Relaxed structures: P63/mmc La(0001) on Fm-3m SrO(100)

12 cells of La(0001) on 11 of SrO(100), with [11-20] along [01-2]; the film is strained by +2.8% and −2.9% in the plane and +0.1% along its normal. The learned potential PET-MAD placed the film on the substrate, for up to three pairs of terminations. DFT then relaxed up to 6 Å on each side of the interface, with the rest of the substrate held and the rest of the film rigid, and the same atoms of each slab alone.

The strained slab of P63/mmc La(0001) alone (La48), relaxed in r2SCAN+rVV10:
48
Lattice="3.6408 10.9224 0 -10.9224 7.2816 0 0 0 22.4" pbc="T T F"
La 0.719 4.923 6.637
La -2.9 14.033 6.642
La -0.537 1.174 6.718
La -5.269 6.685 6.664
La -1.701 7.605 6.72
La 2.006 8.527 6.677
La -7.664 9.459 6.683
La -4.191 10.279 6.734
La -0.398 11.267 6.677
La -6.534 12.986 6.728
La -5.362 16.71 6.729
La -2.904 3.908 6.753
La -5.059 4.516 9.535
La -1.345 5.394 9.54
La -7.387 7.248 9.491
La -0.123 9.066 9.505
La -9.852 9.945 9.454
La -2.562 11.775 9.457
La -8.676 13.613 9.506
La -4.989 14.474 9.52
La -2.585 1.765 9.617
La -3.798 8.114 9.583
La -6.241 10.879 9.643
La -7.445 17.236 9.599
La -0.147 1.348 12.797
La -2.575 4.078 12.797
La 1.066 4.988 12.797
La -8.643 5.899 12.797
La -5.002 6.809 12.797
La -1.361 7.719 12.797
La 2.28 8.629 12.797
La -7.429 9.539 12.797
La -3.788 10.45 12.797
La -0.147 11.36 12.797
La -6.215 13.18 12.797
La -2.575 14.09 12.797
La -2.164 1.973 15.565
La -4.591 4.703 15.565
La -0.95 5.614 15.565
La -7.018 7.434 15.565
La -3.378 8.344 15.565
La 0.263 9.254 15.565
La -9.446 10.165 15.565
La -5.805 11.075 15.565
La -2.164 11.985 15.565
La -8.232 13.805 15.565
La -4.591 14.716 15.565
La -7.018 17.446 15.565
